Relaxed structures from a DFT study of the reaction Sn (second layer) + Ge (top layer) → Sn (top layer) + Ge (second layer) (direct exchange between the top two layers; the two bonded atoms swap places directly, with no adatom or vacancy to help) on clean Si(001)-2×1, with its top layer of Ge

They can include metastable forms and reference structures, such as a clean host or a free molecule. Learned potentials proposed many of the starting structures, and made any amorphous part.

A slab (Ge16H32Si95Sn), relaxed in r2SCAN+rVV10 with the first 64 atoms held:
144
Lattice="15.3748 0 0 0 15.3748 0 0 0 22.5" pbc="T T F"
H 1.922 0.789 6
H 5.766 0.789 6
H 9.609 0.789 6
H 13.453 0.789 6
H 1.922 3.055 6
H 5.766 3.055 6
H 9.609 3.055 6
H 13.453 3.055 6
H 1.922 4.633 6
H 5.766 4.633 6
H 9.609 4.633 6
H 13.453 4.633 6
H 1.922 6.899 6
H 5.766 6.899 6
H 9.609 6.899 6
H 13.453 6.899 6
H 1.922 8.476 6
H 5.766 8.476 6
H 9.609 8.476 6
H 13.453 8.476 6
H 1.922 10.742 6
H 5.766 10.742 6
H 9.609 10.742 6
H 13.453 10.742 6
H 1.922 12.32 6
H 5.766 12.32 6
H 9.609 12.32 6
H 13.453 12.32 6
H 1.922 14.586 6
H 5.766 14.586 6
H 9.609 14.586 6
H 13.453 14.586 6
Si 1.922 1.922 6.968
Si 5.766 1.922 6.968
Si 9.609 1.922 6.968
Si 13.453 1.922 6.968
Si 1.922 5.766 6.968
Si 5.766 5.766 6.968
Si 9.609 5.766 6.968
Si 13.453 5.766 6.968
Si 1.922 9.609 6.968
Si 5.766 9.609 6.968
Si 9.609 9.609 6.968
Si 13.453 9.609 6.968
Si 1.922 13.453 6.968
Si 5.766 13.453 6.968
Si 9.609 13.453 6.968
Si 13.453 13.453 6.968
Si 0 1.922 8.327
Si 3.844 1.922 8.327
Si 7.687 1.922 8.327
Si 11.531 1.922 8.327
Si 0 5.766 8.327
Si 3.844 5.766 8.327
Si 7.687 5.766 8.327
Si 11.531 5.766 8.327
Si 0 9.609 8.327
Si 3.844 9.609 8.327
Si 7.687 9.609 8.327
Si 11.531 9.609 8.327
Si 0 13.453 8.327
Si 3.844 13.453 8.327
Si 7.687 13.453 8.327
Si 11.531 13.453 8.327
Si 3.864 0.003 9.686
Si 7.64 0 9.685
Si 15.332 -0.001 9.68
Si 3.886 3.841 9.681
Si 7.674 3.847 9.69
Si 11.576 3.844 9.687
Si 15.353 3.842 9.681
Si 3.847 7.694 9.677
Si 7.639 7.683 9.692
Si 11.538 7.685 9.684
Si 15.317 7.688 9.681
Si 3.902 11.531 9.688
Si 7.678 11.531 9.686
Si 11.584 11.532 9.684
Si 15.368 11.532 9.681
Si 11.552 15.37 9.678
Si 1.905 0.004 10.964
Si 1.933 3.843 10.959
Si 9.631 3.834 10.978
Si 1.889 7.696 10.959
Si 9.59 7.655 10.981
Si 1.951 11.534 10.964
Si 9.636 11.518 10.968
Si 9.596 15.359 10.955
Si 5.748 0.014 11.127
Si 5.779 3.839 11.112
Si 13.472 3.845 11.122
Si 5.725 7.71 11.109
Si 13.424 7.683 11.117
Si 5.799 11.535 11.128
Si 13.485 11.533 11.111
Si 13.437 15.367 11.107
Si 1.929 1.926 12.302
Si 9.629 1.899 12.287
Si 9.644 5.738 12.335
Si 1.862 5.77 12.283
Si 1.927 9.613 12.303
Si 9.622 9.588 12.294
Si 9.614 13.443 12.306
Si 1.928 13.457 12.299
Si 5.782 1.937 12.535
Si 13.468 1.909 12.497
Si 5.621 5.776 12.46
Si 13.44 5.766 12.524
Si 5.78 9.615 12.535
Si 13.464 9.611 12.498
Si 5.77 13.466 12.517
Si 13.461 13.451 12.509
Si 0.077 1.788 13.788
Si 7.806 1.813 13.783
Si 11.484 2.022 13.774
Si 3.776 2.065 13.8
Si 3.683 5.64 13.771
Si 11.472 5.625 13.829
Si 0.047 5.896 13.794
Si 0.073 9.482 13.79
Si 7.8 9.562 13.8
Si 3.775 9.746 13.802
Si 11.477 9.726 13.771
Si 3.775 13.335 13.794
Si 11.471 13.315 13.793
Si 0.079 13.582 13.789
Si 7.757 13.647 13.803
Sn 7.634 6.005 14.049
Ge 2.913 0.011 14.603
Ge 0.919 3.844 14.602
Ge 2.879 7.704 14.601
Ge 10.637 7.7 14.648
Ge 0.936 11.531 14.602
Ge 8.652 11.619 14.569
Ge 10.605 15.36 14.605
Ge 8.723 3.777 14.736
Ge 0.529 -0.001 15.405
Ge 8.225 0.036 15.42
Ge 11.125 3.788 15.425
Ge 3.3 3.858 15.409
Ge 0.501 7.691 15.407
Ge 3.318 11.542 15.407
Ge 11.022 11.519 15.396
Ge 8.336 8.005 15.641

A slab (Ge16H32Si95Sn), relaxed in r2SCAN+rVV10 with the first 64 atoms held:
144
Lattice="15.3748 0 0 0 15.3748 0 0 0 22.5" pbc="T T F"
H 1.922 0.789 6
H 5.766 0.789 6
H 9.609 0.789 6
H 13.453 0.789 6
H 1.922 3.055 6
H 5.766 3.055 6
H 9.609 3.055 6
H 13.453 3.055 6
H 1.922 4.633 6
H 5.766 4.633 6
H 9.609 4.633 6
H 13.453 4.633 6
H 1.922 6.899 6
H 5.766 6.899 6
H 9.609 6.899 6
H 13.453 6.899 6
H 1.922 8.476 6
H 5.766 8.476 6
H 9.609 8.476 6
H 13.453 8.476 6
H 1.922 10.742 6
H 5.766 10.742 6
H 9.609 10.742 6
H 13.453 10.742 6
H 1.922 12.32 6
H 5.766 12.32 6
H 9.609 12.32 6
H 13.453 12.32 6
H 1.922 14.586 6
H 5.766 14.586 6
H 9.609 14.586 6
H 13.453 14.586 6
Si 1.922 1.922 6.968
Si 5.766 1.922 6.968
Si 9.609 1.922 6.968
Si 13.453 1.922 6.968
Si 1.922 5.766 6.968
Si 5.766 5.766 6.968
Si 9.609 5.766 6.968
Si 13.453 5.766 6.968
Si 1.922 9.609 6.968
Si 5.766 9.609 6.968
Si 9.609 9.609 6.968
Si 13.453 9.609 6.968
Si 1.922 13.453 6.968
Si 5.766 13.453 6.968
Si 9.609 13.453 6.968
Si 13.453 13.453 6.968
Si 0 1.922 8.327
Si 3.844 1.922 8.327
Si 7.687 1.922 8.327
Si 11.531 1.922 8.327
Si 0 5.766 8.327
Si 3.844 5.766 8.327
Si 7.687 5.766 8.327
Si 11.531 5.766 8.327
Si 0 9.609 8.327
Si 3.844 9.609 8.327
Si 7.687 9.609 8.327
Si 11.531 9.609 8.327
Si 0 13.453 8.327
Si 3.844 13.453 8.327
Si 7.687 13.453 8.327
Si 11.531 13.453 8.327
Si 3.896 -0.001 9.683
Si 7.677 0 9.684
Si 11.586 -0.001 9.682
Si 15.364 0 9.682
Si 3.853 3.841 9.679
Si 7.641 3.847 9.689
Si 11.545 3.844 9.682
Si 15.324 3.843 9.681
Si 3.893 7.688 9.686
Si 7.673 7.686 9.687
Si 11.573 7.687 9.692
Si 15.356 7.688 9.683
Si 3.856 11.531 9.682
Si 7.64 11.53 9.687
Si 11.547 11.533 9.681
Si 15.327 11.532 9.681
Si 1.947 0.001 10.963
Si 9.638 0.005 10.962
Si 1.897 3.842 10.962
Si 9.595 3.854 10.972
Si 1.94 7.689 10.961
Si 9.622 7.688 10.983
Si 1.899 11.531 10.963
Si 9.595 11.533 10.966
Si 5.79 -0.001 11.116
Si 13.481 -0.001 11.116
Si 5.734 3.835 11.112
Si 13.43 3.841 11.112
Si 5.79 7.689 11.123
Si 13.473 7.687 11.12
Si 5.738 11.531 11.116
Si 13.432 11.536 11.11
Si 1.925 1.922 12.301
Si 9.618 1.927 12.295
Si 1.905 5.766 12.294
Si 9.61 5.767 12.326
Si 1.918 9.609 12.3
Si 9.603 9.618 12.313
Si 1.923 13.453 12.298
Si 9.613 13.458 12.3
Si 5.767 1.916 12.514
Si 13.459 1.921 12.506
Si 5.719 5.755 12.499
Si 13.447 5.758 12.509
Si 5.76 9.614 12.517
Si 13.453 9.619 12.502
Si 5.764 13.452 12.512
Si 13.456 13.453 12.511
Si 3.773 1.789 13.796
Si 11.469 1.799 13.784
Si 0.074 2.05 13.79
Si 7.772 2.001 13.779
Ge 7.706 5.523 13.834
Si 0.063 5.634 13.789
Si 3.743 5.892 13.788
Si 11.471 5.898 13.813
Si 3.766 9.477 13.794
Si 11.472 9.487 13.797
Si 0.067 9.74 13.789
Si 7.752 9.812 13.781
Si 0.074 13.324 13.79
Si 7.758 13.323 13.788
Si 3.77 13.579 13.791
Si 11.464 13.584 13.792
Ge 0.935 0 14.601
Ge 2.898 3.836 14.602
Ge 10.602 3.836 14.614
Ge 0.922 7.687 14.599
Ge 2.905 11.529 14.601
Ge 10.59 11.539 14.603
Ge 8.638 15.346 14.58
Sn 8.687 7.69 14.846
Ge 11.014 0.005 15.401
Ge 0.517 3.843 15.404
Ge 3.306 7.684 15.406
Ge 0.522 11.531 15.404
Ge 8.206 11.568 15.412
Ge 3.317 15.37 15.406
Ge 8.229 3.713 15.461
Ge 11.309 7.701 15.479

A slab (Ge16H32Si95Sn), relaxed in r2SCAN+rVV10 with the first 64 atoms held:
144
Lattice="15.3748 0 0 0 15.3748 0 0 0 22.5" pbc="T T F"
H 1.922 0.789 6
H 5.766 0.789 6
H 9.609 0.789 6
H 13.453 0.789 6
H 1.922 3.055 6
H 5.766 3.055 6
H 9.609 3.055 6
H 13.453 3.055 6
H 1.922 4.633 6
H 5.766 4.633 6
H 9.609 4.633 6
H 13.453 4.633 6
H 1.922 6.899 6
H 5.766 6.899 6
H 9.609 6.899 6
H 13.453 6.899 6
H 1.922 8.476 6
H 5.766 8.476 6
H 9.609 8.476 6
H 13.453 8.476 6
H 1.922 10.742 6
H 5.766 10.742 6
H 9.609 10.742 6
H 13.453 10.742 6
H 1.922 12.32 6
H 5.766 12.32 6
H 9.609 12.32 6
H 13.453 12.32 6
H 1.922 14.586 6
H 5.766 14.586 6
H 9.609 14.586 6
H 13.453 14.586 6
Si 1.922 1.922 6.968
Si 5.766 1.922 6.968
Si 9.609 1.922 6.968
Si 13.453 1.922 6.968
Si 1.922 5.766 6.968
Si 5.766 5.766 6.968
Si 9.609 5.766 6.968
Si 13.453 5.766 6.968
Si 1.922 9.609 6.968
Si 5.766 9.609 6.968
Si 9.609 9.609 6.968
Si 13.453 9.609 6.968
Si 1.922 13.453 6.968
Si 5.766 13.453 6.968
Si 9.609 13.453 6.968
Si 13.453 13.453 6.968
Si 0 1.922 8.327
Si 3.844 1.922 8.327
Si 7.687 1.922 8.327
Si 11.531 1.922 8.327
Si 0 5.766 8.327
Si 3.844 5.766 8.327
Si 7.687 5.766 8.327
Si 11.531 5.766 8.327
Si 0 9.609 8.327
Si 3.844 9.609 8.327
Si 7.687 9.609 8.327
Si 11.531 9.609 8.327
Si 0 13.453 8.327
Si 3.844 13.453 8.327
Si 7.687 13.453 8.327
Si 11.531 13.453 8.327
Si 3.903 -0.001 9.687
Si 7.678 0 9.686
Si 11.584 -0.001 9.684
Si 15.369 -0.001 9.681
Si 3.847 3.837 9.677
Si 7.639 3.849 9.692
Si 11.538 3.846 9.684
Si 15.316 3.843 9.681
Si 3.886 7.69 9.68
Si 7.674 7.683 9.69
Si 11.577 7.687 9.687
Si 15.353 7.689 9.681
Si 3.864 11.528 9.686
Si 7.64 11.531 9.685
Si 11.552 11.535 9.678
Si 15.332 11.533 9.68
Si 9.636 0.013 10.968
Si 1.889 3.836 10.958
Si 9.589 3.876 10.981
Si 1.933 7.689 10.959
Si 9.631 7.697 10.977
Si 1.905 11.528 10.964
Si 9.596 11.548 10.955
Si 1.952 15.373 10.964
Si 13.485 -0.001 11.111
Si 5.725 3.82 11.109
Si 13.424 3.849 11.117
Si 5.779 7.691 11.112
Si 13.472 7.687 11.122
Si 5.748 11.516 11.127
Si 13.437 11.539 11.107
Si 5.799 15.37 11.128
Si 1.927 1.919 12.303
Si 9.622 1.943 12.294
Si 1.862 5.762 12.282
Si 9.645 5.793 12.336
Si 1.93 9.606 12.303
Si 9.628 9.632 12.287
Si 1.929 13.45 12.299
Si 9.615 13.463 12.307
Si 5.78 1.915 12.534
Si 13.464 1.921 12.498
Si 5.621 5.754 12.461
Si 13.44 5.765 12.526
Si 5.782 9.593 12.533
Si 13.468 9.623 12.497
Si 5.772 13.439 12.518
Si 13.462 13.455 12.51
Si 3.775 1.785 13.803
Si 11.477 1.809 13.771
Si 0.074 2.046 13.79
Si 7.8 1.963 13.798
Si 0.048 5.633 13.795
Si 3.682 5.891 13.77
Si 11.472 5.91 13.83
Si 3.776 9.466 13.8
Si 11.484 9.514 13.771
Si 0.077 9.741 13.789
Si 7.806 9.711 13.782
Si 0.08 13.321 13.789
Si 7.758 13.253 13.805
Si 3.775 13.57 13.793
Si 11.472 13.595 13.795
Sn 7.633 5.519 14.05
Ge 2.878 3.827 14.6
Ge 10.637 3.835 14.649
Ge 0.919 7.685 14.602
Ge 2.914 11.519 14.605
Ge 10.605 11.55 14.605
Ge 8.653 15.281 14.569
Ge 0.938 15.372 14.601
Ge 8.722 7.747 14.736
Ge 11.023 0.017 15.396
Ge 0.501 3.837 15.407
Ge 3.3 7.673 15.408
Ge 11.124 7.749 15.424
Ge 0.53 11.53 15.406
Ge 8.225 11.487 15.42
Ge 3.319 15.363 15.408
Ge 8.336 3.519 15.641

A slab (Ge16H32Si95Sn), relaxed in r2SCAN+rVV10 with the first 64 atoms held:
144
Lattice="15.3748 0 0 0 15.3748 0 0 0 22.5" pbc="T T F"
H 1.922 0.789 6
H 5.766 0.789 6
H 9.609 0.789 6
H 13.453 0.789 6
H 1.922 3.055 6
H 5.766 3.055 6
H 9.609 3.055 6
H 13.453 3.055 6
H 1.922 4.633 6
H 5.766 4.633 6
H 9.609 4.633 6
H 13.453 4.633 6
H 1.922 6.899 6
H 5.766 6.899 6
H 9.609 6.899 6
H 13.453 6.899 6
H 1.922 8.476 6
H 5.766 8.476 6
H 9.609 8.476 6
H 13.453 8.476 6
H 1.922 10.742 6
H 5.766 10.742 6
H 9.609 10.742 6
H 13.453 10.742 6
H 1.922 12.32 6
H 5.766 12.32 6
H 9.609 12.32 6
H 13.453 12.32 6
H 1.922 14.586 6
H 5.766 14.586 6
H 9.609 14.586 6
H 13.453 14.586 6
Si 1.922 1.922 6.968
Si 5.766 1.922 6.968
Si 9.609 1.922 6.968
Si 13.453 1.922 6.968
Si 1.922 5.766 6.968
Si 5.766 5.766 6.968
Si 9.609 5.766 6.968
Si 13.453 5.766 6.968
Si 1.922 9.609 6.968
Si 5.766 9.609 6.968
Si 9.609 9.609 6.968
Si 13.453 9.609 6.968
Si 1.922 13.453 6.968
Si 5.766 13.453 6.968
Si 9.609 13.453 6.968
Si 13.453 13.453 6.968
Si 0 1.922 8.327
Si 3.844 1.922 8.327
Si 7.687 1.922 8.327
Si 11.531 1.922 8.327
Si 0 5.766 8.327
Si 3.844 5.766 8.327
Si 7.687 5.766 8.327
Si 11.531 5.766 8.327
Si 0 9.609 8.327
Si 3.844 9.609 8.327
Si 7.687 9.609 8.327
Si 11.531 9.609 8.327
Si 0 13.453 8.327
Si 3.844 13.453 8.327
Si 7.687 13.453 8.327
Si 11.531 13.453 8.327
Si 7.68 0.002 9.688
Si 11.579 0.001 9.687
Si 15.365 -0.001 9.681
Si 3.859 3.842 9.682
Si 7.64 3.845 9.688
Si 11.547 3.844 9.682
Si 15.325 3.844 9.681
Si 3.89 7.69 9.679
Si 7.678 7.685 9.688
Si 11.576 7.686 9.688
Si 15.361 7.689 9.681
Si 3.855 11.531 9.683
Si 7.633 11.531 9.683
Si 11.544 11.532 9.683
Si 15.323 11.532 9.683
Si 3.895 15.372 9.681
Si 1.947 -0.001 10.962
Si 9.635 0.016 10.983
Si 1.9 3.843 10.96
Si 9.594 3.849 10.967
Si 1.943 7.69 10.961
Si 9.631 7.676 10.984
Si 1.897 11.531 10.963
Si 9.583 11.534 10.959
Si 5.741 3.84 11.12
Si 13.431 3.845 11.114
Si 5.783 7.694 11.109
Si 13.478 7.691 11.114
Si 5.737 11.529 11.118
Si 13.428 11.533 11.117
Si 5.789 15.369 11.113
Si 13.482 15.37 11.111
Si 1.925 1.922 12.296
Si 9.614 1.948 12.322
Si 9.621 5.749 12.326
Si 1.911 5.766 12.292
Si 1.921 9.61 12.301
Si 9.608 9.614 12.299
Si 1.922 13.453 12.299
Si 9.607 13.453 12.306
Si 5.763 1.909 12.508
Si 13.465 1.917 12.498
Si 5.726 5.775 12.492
Si 13.458 5.77 12.505
Si 5.764 9.608 12.515
Si 13.454 9.612 12.51
Si 5.765 13.448 12.514
Si 13.455 13.453 12.513
Si 3.772 1.787 13.791
Si 11.486 1.802 13.786
Si 0.076 2.049 13.785
Si 7.751 1.985 13.79
Si 0.071 5.637 13.786
Ge 7.713 5.651 13.839
Si 3.752 5.897 13.785
Si 11.481 5.895 13.797
Si 3.769 9.477 13.794
Si 11.46 9.493 13.788
Si 0.07 9.739 13.792
Si 7.76 9.756 13.791
Si 0.073 13.323 13.792
Si 7.752 13.285 13.8
Si 3.77 13.578 13.791
Si 11.462 13.583 13.794
Ge 0.936 -0.001 14.601
Ge 2.905 3.839 14.596
Ge 0.93 7.688 14.601
Ge 8.645 7.73 14.603
Ge 2.908 11.528 14.603
Ge 10.595 11.538 14.611
Ge 8.634 15.323 14.569
Ge 10.705 3.842 14.674
Ge 11.006 0.005 15.394
Ge 0.522 3.843 15.399
Ge 3.311 7.685 15.406
Ge 11.026 7.7 15.401
Ge 0.525 11.53 15.407
Ge 8.212 11.521 15.421
Ge 3.318 15.371 15.405
Sn 8.182 3.773 15.726
